Relaxed structures: Ag(001) on KCl(001) (rock salt structure)

The metal film is strained to fit the substrate, and the learned potential PET-MAD placed it. DFT then relaxed the substrate's upper half and the film's two nearest planes, with the rest of the film rigid.

The substrate's slab alone (12 Cl and 12 K atoms), relaxed in r2SCAN+rVV10:
24
Lattice="8.8178 0 0 0 8.8178 0 0 0 26.4803" pbc="T T F"
Cl 0 0 5.5
Cl 4.409 0 5.5
K 2.206 2.204 5.518
K 6.615 2.204 5.518
Cl 0 4.409 5.5
Cl 4.409 4.409 5.5
K 2.206 6.613 5.518
K 6.615 6.613 5.518
K 0 0 8.635
K 4.409 0 8.635
Cl 2.205 2.204 8.635
Cl 6.613 2.204 8.635
K 0 4.409 8.635
K 4.409 4.409 8.635
Cl 2.205 6.613 8.635
Cl 6.613 6.613 8.635
K 2.204 2.204 11.749
K 6.613 2.204 11.749
K 2.204 6.613 11.749
K 6.613 6.613 11.749
Cl 0 0 11.773
Cl 4.409 0 11.773
Cl 0 4.409 11.773
Cl 4.409 4.409 11.773

The strained film alone (36 Ag atoms), relaxed in r2SCAN+rVV10:
36
Lattice="8.8178 0 0 0 8.8178 0 0 0 26.4803" pbc="T T F"
Ag 0.937 2.021 14.16
Ag 3.877 2.021 14.16
Ag 6.816 2.021 14.16
Ag 0.937 4.961 14.16
Ag 3.877 4.961 14.16
Ag 6.816 4.961 14.16
Ag 0.937 7.9 14.16
Ag 3.877 7.9 14.16
Ag 6.816 7.9 14.16
Ag 2.408 0.552 16.113
Ag 5.347 0.552 16.113
Ag 8.286 0.552 16.113
Ag 2.408 3.492 16.113
Ag 5.347 3.492 16.113
Ag 8.286 3.492 16.113
Ag 2.408 6.431 16.113
Ag 5.347 6.431 16.113
Ag 8.286 6.431 16.113
Ag 0.94 2.024 18.108
Ag 3.88 2.024 18.108
Ag 6.819 2.024 18.108
Ag 0.94 4.963 18.108
Ag 3.88 4.963 18.108
Ag 6.819 4.963 18.108
Ag 0.94 7.902 18.108
Ag 3.88 7.902 18.108
Ag 6.819 7.902 18.108
Ag 2.41 0.554 20.146
Ag 5.349 0.554 20.146
Ag 8.289 0.554 20.146
Ag 2.41 3.493 20.146
Ag 5.349 3.493 20.146
Ag 8.289 3.493 20.146
Ag 2.41 6.433 20.146
Ag 5.349 6.433 20.146
Ag 8.289 6.433 20.146
